Relaxed point defects in VN3O10 (P21/c)

Each is one defect in a periodic cell, named by the atoms that it adds and removes. Nearby atoms may have rearranged, and its site needn't be the most stable one. Unless it was free, the lattice is the bulk crystal's, which may come from another functional.

One interstitial H atom (HN24O80V8, atomic moments summing to 0.9 μB), loosely relaxed in HSE06:
113
Lattice="-8.6622 0 -5.4273 2.226 0 -10.8354 0 -12.9681 0" pbc="T T T"
O -5.857 -8.914 -15.722
O -4.608 -3.591 -15.027
N -5.397 -8.203 -14.887
O -5.015 -0.269 -14.61
O -5.639 -5.412 -14.388
N -4.656 -4.597 -14.409
O -6.063 -7.844 -13.836
O -3.708 -5.037 -13.646
O -2.368 -2.223 -13.27
O -6.149 -10.555 -13.178
V -4.732 -6.636 -13.02
N -1.611 -1.608 -12.593
N -5.726 -11.233 -12.293
O -5.085 -2.884 -12.314
O -4.555 -11.696 -12.202
O -4.258 -8.465 -12.239
O -2.903 -6.859 -12.247
O -0.24 -5.288 -12.156
O -1.801 -0.388 -12.213
O -0.503 -2.042 -12.137
N -3.106 -8.071 -11.853
O -5.537 -6.102 -11.797
O -6.089 -1.02 -11.771
N -5.133 -1.862 -11.718
O -6.489 -11.584 -11.292
V -0.018 -0.221 -11.319
O -2.333 -8.714 -11.224
O 1.309 -4.119 -11.14
O -4.218 -1.441 -10.912
O -1.024 -11.54 -10.799
O -2.903 -4.309 -10.595
O -6.753 -8.898 -10.457
V -5.231 -12.769 -10.377
O 1.228 -1.409 -10.392
N -0.109 -11.117 -9.991
O 0.836 -11.969 -9.917
N -2.17 -4.92 -9.89
O 0.351 -6.732 -9.715
O -4.761 -10.945 -9.561
N -6.339 -8.216 -9.572
O -5.654 -3.549 -9.595
O -3.443 -12.583 -9.503
O -5.159 -7.739 -9.497
O -2.343 -6.154 -9.548
O -0.707 -1.272 -9.492
O -0.149 -10.083 -9.416
O -1.101 -4.467 -9.363
N 0.459 -1.748 -9.389
O -6.109 -0.288 -9.182
N -3.641 -11.365 -9.122
N -5.7 -4.577 -9.002
O -6.708 -5.339 -8.921
O -7.062 -7.86 -8.562
V -0.607 -6.292 -8.564
O -2.881 -10.741 -8.457
O 0.871 -2.422 -8.497
O -4.698 -5.071 -8.341
O -1.557 -8.009 -8.146
O -7.221 -10.524 -7.774
O -3.472 -2.217 -7.841
V -5.687 -6.688 -7.736
O 0.6 -5.093 -7.597
N -0.68 -8.398 -7.284
N -2.717 -1.6 -7.164
O -0.23 -12.698 -7.072
O 0.207 -7.494 -7.128
N -6.817 -11.213 -6.889
O -3.868 -6.931 -6.938
O -6.193 -2.874 -6.894
O -5.653 -11.692 -6.785
O -2.91 -0.381 -6.784
O -0.697 -9.444 -6.73
O -5.301 -8.469 -6.743
O -1.356 -5.253 -6.741
O -1.606 -2.03 -6.711
N -0.197 -4.771 -6.61
N -4.125 -8.094 -6.439
O -6.637 -6.163 -6.357
O -7.199 -1.005 -6.365
N -6.246 -1.852 -6.301
O -7.595 -11.562 -5.897
V -1.128 -0.21 -5.889
O -3.354 -8.717 -5.777
O 0.192 -4.102 -5.704
H -6.521 -6.725 -5.561
O -5.34 -1.43 -5.481
O -2.134 -11.527 -5.373
O -4.073 -4.294 -5.148
V -6.355 -12.754 -4.963
O 0.116 -1.398 -4.959
N -1.222 -11.105 -4.561
O -0.277 -11.958 -4.487
N -3.327 -4.91 -4.461
O -0.808 -6.747 -4.333
O -4.57 -12.558 -4.086
O -5.892 -10.923 -4.149
O -6.454 -7.688 -4.085
O -3.504 -6.144 -4.119
O -1.827 -1.266 -4.072
O -1.264 -10.074 -3.98
O -2.243 -4.467 -3.957
N -0.66 -1.74 -3.963
N -4.772 -11.341 -3.707
V -1.738 -6.293 -3.168
O -0.255 -2.415 -3.07
O -4.016 -10.714 -3.04
O -2.722 -7.97 -2.689
O -0.53 -5.096 -2.21
N -1.818 -8.387 -1.865
O -0.887 -7.524 -1.764
O -1.347 -12.706 -1.664
O -1.858 -9.426 -1.297
N -1.31 -4.789 -1.208

One interstitial H atom (HN24O80V8, charge -1), loosely relaxed in HSE06:
113
Lattice="-8.6622 0 -5.4273 2.226 0 -10.8354 0 -12.9681 0" pbc="T T T"
N -5.233 -8.218 -14.984
O -4.635 -3.581 -14.926
O -5.114 -0.155 -14.748
O -5.608 -5.476 -14.436
N -4.663 -4.621 -14.366
O -5.996 -7.882 -13.975
O -3.734 -5.057 -13.578
O -5.922 -10.564 -13.388
O -2.521 -2.142 -13.175
V -4.738 -6.701 -13.053
N -5.555 -11.242 -12.476
N -1.739 -1.548 -12.502
O -4.381 -11.668 -12.293
O -4.262 -8.522 -12.231
O -2.955 -6.874 -12.159
O -0.233 -5.296 -12.179
O -4.959 -3.037 -12.137
O -0.647 -2.015 -12.062
O -1.891 -0.321 -12.129
O 0.285 -9.432 -12.039
O -5.774 -1.018 -12.025
O -5.626 -6.216 -11.864
N -3.151 -8.093 -11.777
N -4.972 -1.941 -11.684
O -6.388 -11.626 -11.553
V -0.078 -0.195 -11.282
O 1.367 -4.187 -11.178
O -2.398 -8.71 -11.099
O -4.186 -1.525 -10.748
O -1.072 -11.54 -10.647
V -5.192 -12.766 -10.5
O -6.747 -8.886 -10.488
O -2.979 -4.28 -10.475
O 1.241 -1.397 -10.48
O 0.851 -11.957 -9.907
N -0.114 -11.126 -9.887
N -2.216 -4.901 -9.811
O -4.815 -10.92 -9.707
O 0.252 -6.791 -9.738
N -6.342 -8.22 -9.589
O -5.172 -7.752 -9.471
O -5.763 -3.572 -9.517
O -0.639 -1.31 -9.471
O -3.517 -12.548 -9.421
O -2.419 -6.118 -9.425
O -1.093 -4.485 -9.384
N 0.527 -1.786 -9.45
O -6.212 -0.257 -9.418
O -0.134 -10.108 -9.281
N -3.748 -11.314 -9.126
O -6.729 -5.472 -9.038
N -5.79 -4.611 -8.954
O -7.117 -7.879 -8.591
O 0.986 -2.505 -8.618
V -0.634 -6.305 -8.548
O -3.069 -10.646 -8.421
O -4.87 -5.041 -8.154
O -1.648 -7.947 -8.027
O -7.159 -10.56 -7.921
V -5.868 -6.7 -7.651
O -3.743 -2.261 -7.674
O 0.598 -5.109 -7.612
O -0.78 -12.357 -7.368
N -0.744 -8.366 -7.201
O 0.217 -7.524 -7.151
N -2.91 -1.623 -7.081
N -6.774 -11.246 -7.026
O -5.628 -11.767 -6.923
O -1.711 -2.006 -6.916
O -5.398 -8.531 -6.836
O -4.086 -6.886 -6.764
O -6.403 -2.994 -6.79
O -1.352 -5.24 -6.747
O -0.808 -9.375 -6.591
N -0.192 -4.755 -6.628
O -3.128 -0.484 -6.562
O -6.76 -6.23 -6.46
O -7.196 -0.979 -6.483
N -4.283 -8.107 -6.387
N -6.368 -1.928 -6.274
O -7.554 -11.541 -6.022
V -1.08 -0.197 -6.044
O 0.411 -1.077 -5.877
O -3.528 -8.729 -5.715
O 0.2 -4.068 -5.739
O -5.492 -1.562 -5.403
V -6.351 -12.757 -5.059
O -2.214 -11.618 -5.136
O -4.148 -4.319 -5.06
O -7.877 -8.879 -5.046
H 0.347 -1.592 -5.003
O -0.158 -11.828 -4.719
N -1.209 -11.145 -4.517
O -0.918 -6.843 -4.368
N -3.38 -4.947 -4.407
O -5.784 -10.933 -4.321
O -1.619 -1.213 -4.171
O -4.634 -12.669 -4.037
O -6.288 -7.753 -4.044
O -3.58 -6.17 -4.028
O -2.256 -4.534 -3.981
O -1.247 -10.159 -3.831
N -4.757 -11.422 -3.736
N -0.598 -1.869 -3.74
V -1.789 -6.362 -3.167
O -4.033 -10.824 -3.013
O -0.689 -2.412 -2.664
O -2.799 -8.006 -2.63
O -0.525 -5.186 -2.249
N -1.884 -8.425 -1.82
O -0.921 -7.588 -1.782
O -1.472 -12.647 -1.659
N -1.283 -4.84 -1.243
